Relaxed structures: P63/mmc La(0001) on I-42d ZnGeAs2(101)

12 cells of La(0001) on 4 of ZnGeAs2(101), with [1-210] along [010]; the film is strained by +0.5% and −3.7% in the plane and +2.0% along its normal. The learned potential PET-MAD placed the film on the substrate, for up to three pairs of terminations. DFT then relaxed up to 6 Å on each side of the interface, with the rest of the substrate held and the rest of the film rigid, and the same atoms of each slab alone.

The strained slab of P63/mmc La(0001) alone (La48), relaxed in r2SCAN+rVV10:
48
Lattice="11.3101 0 0 0 12.5163 0 0 0 22.4" pbc="T T F"
La 2.224 1.095 6.893
La 5.989 1.059 6.913
La 9.751 1.079 6.917
La 0.354 4.162 6.897
La 7.886 4.178 6.909
La 4.116 4.253 6.882
La 6.025 7.332 6.912
La 9.788 7.313 6.922
La 2.24 7.359 6.894
La 4.109 10.42 6.901
La 7.877 10.434 6.907
La 0.344 10.512 6.89
La 0.346 2.11 9.745
La 4.111 2.138 9.713
La 5.99 5.237 9.725
La 9.768 5.236 9.706
La 2.224 5.259 9.736
La 0.356 8.397 9.72
La 4.121 8.367 9.745
La 2.236 11.513 9.742
La 5.996 11.496 9.705
La 9.781 11.503 9.723
La 7.863 2.103 9.755
La 7.913 8.361 9.756
La 2.229 1.254 12.816
La 5.999 1.254 12.816
La 9.769 1.254 12.816
La 0.344 4.383 12.816
La 4.114 4.383 12.816
La 7.884 4.383 12.816
La 2.229 7.512 12.816
La 5.999 7.512 12.816
La 9.769 7.512 12.816
La 0.344 10.642 12.816
La 4.114 10.642 12.816
La 7.884 10.642 12.816
La 0.335 0.102 15.604
La 4.105 0.102 15.604
La 7.875 0.102 15.604
La 2.22 3.232 15.604
La 5.99 3.232 15.604
La 9.76 3.232 15.604
La 0.335 6.361 15.604
La 4.105 6.361 15.604
La 7.875 6.361 15.604
La 2.22 9.49 15.604
La 5.99 9.49 15.604
La 9.76 9.49 15.604
